Relaxed structures: Fm-3m KCl(110) on Pnma SnSe(100)

2 cells of KCl(110) on 3 of SnSe(100), with [1-10] along [001]; the film is strained by +4.4% and −1.1% in the plane and −2.3% along its normal. The learned potential PET-MAD placed the film on the substrate, for up to three pairs of terminations. DFT then relaxed up to 6 Å on each side of the interface, with the rest of the substrate held and the rest of the film rigid, and the same atoms of each slab alone.

The interface (18 Cl, 18 K, 24 Se and 24 Sn atoms), relaxed in r2SCAN+rVV10:
84
Lattice="0 4.6081 0 -12.3366 0 0 0 0 53.76" pbc="T T F"
Sn -9.268 4.126 6.664
Sn -5.156 4.126 6.664
Sn -1.044 4.126 6.664
Se -11.324 2.27 6.969
Se -7.212 2.27 6.969
Se -3.1 2.27 6.969
Se -9.27 4.575 9.366
Se -5.158 4.575 9.366
Se -1.046 4.575 9.366
Sn -11.327 1.81 9.668
Sn -7.215 1.81 9.668
Sn -3.103 1.81 9.668
Sn -9.252 2.869 12.428
Sn -5.14 2.869 12.428
Sn -1.028 2.869 12.428
Se -11.309 0.089 12.763
Se -7.196 0.089 12.763
Se -3.084 0.089 12.763
Se -9.252 2.393 15.152
Se -5.14 2.393 15.152
Se -1.028 2.393 15.152
Sn -11.309 0.565 15.488
Sn -7.196 0.565 15.488
Sn -3.084 0.565 15.488
Sn -9.252 4.043 18.171
Sn -5.14 4.043 18.171
Sn -1.028 4.043 18.171
Se -11.309 2.216 18.506
Se -7.196 2.216 18.506
Se -3.084 2.216 18.506
Se -9.252 4.519 20.895
Se -5.14 4.519 20.895
Se -1.028 4.519 20.895
Sn -11.309 1.739 21.231
Sn -7.196 1.739 21.231
Sn -3.084 1.739 21.231
Sn -5.135 2.779 23.883
Sn -9.287 2.816 23.999
Sn -0.974 2.812 23.988
Se -7.189 0.016 24.273
Se -3.074 0.014 24.259
Se -11.301 0.048 24.383
Se -5.126 2.34 26.556
Se -9.207 2.329 26.707
Se -1.056 2.329 26.695
Sn -7.124 0.474 26.932
Sn -3.129 0.469 26.91
Sn -11.304 0.546 27.159
Cl -11.367 2.372 29.914
K -8.263 2.587 29.985
K -2.149 2.588 29.961
Cl -5.21 2.477 30.064
K -11.371 0.134 32.017
Cl -8.301 0.244 32.029
Cl -2.103 0.244 32.013
K -5.201 0.193 32.064
Cl -11.364 2.482 34.192
K -8.277 2.518 34.212
Cl -5.195 2.506 34.236
K -2.113 2.518 34.204
K -11.36 0.203 36.349
Cl -8.276 0.203 36.349
K -5.192 0.203 36.349
Cl -2.108 0.203 36.349
Cl -11.36 2.507 38.505
K -8.276 2.507 38.505
Cl -5.192 2.507 38.505
K -2.108 2.507 38.505
K -11.36 0.203 40.661
Cl -8.276 0.203 40.661
K -5.192 0.203 40.661
Cl -2.108 0.203 40.661
Cl -11.36 2.507 42.818
K -8.276 2.507 42.818
Cl -5.192 2.507 42.818
K -2.108 2.507 42.818
K -11.358 0.205 45.016
Cl -8.274 0.203 45
K -5.19 0.205 45.016
Cl -2.106 0.203 45
K -8.278 2.503 47.022
K -2.11 2.503 47.022
Cl -11.36 2.511 47.078
Cl -5.191 2.511 47.078

The strained slab of Fm-3m KCl(110) alone (18 Cl and 18 K atoms), relaxed in r2SCAN+rVV10:
36
Lattice="0 4.6081 0 -12.3366 0 0 0 0 30.24" pbc="T T F"
Cl -11.363 2.514 6.549
Cl -5.194 2.506 6.547
K -8.281 2.506 6.628
K -2.112 2.507 6.628
K -11.36 0.201 8.606
K -5.193 0.2 8.607
Cl -8.278 0.207 8.652
Cl -2.11 0.206 8.654
Cl -11.358 2.512 10.81
K -8.274 2.511 10.835
Cl -5.191 2.509 10.807
K -2.103 2.511 10.836
K -11.355 0.207 12.964
Cl -8.271 0.207 12.964
K -5.187 0.207 12.964
Cl -2.103 0.207 12.964
Cl -11.355 2.511 15.12
K -8.271 2.511 15.12
Cl -5.187 2.511 15.12
K -2.103 2.511 15.12
K -11.355 0.207 17.277
Cl -8.271 0.207 17.277
K -5.187 0.207 17.277
Cl -2.103 0.207 17.277
Cl -11.355 2.511 19.433
K -8.271 2.511 19.433
Cl -5.187 2.511 19.433
K -2.103 2.511 19.433
K -11.353 0.209 21.631
Cl -8.269 0.206 21.616
K -5.185 0.209 21.631
Cl -2.101 0.206 21.616
K -8.273 2.506 23.637
K -2.104 2.506 23.637
Cl -11.354 2.514 23.693
Cl -5.186 2.514 23.693
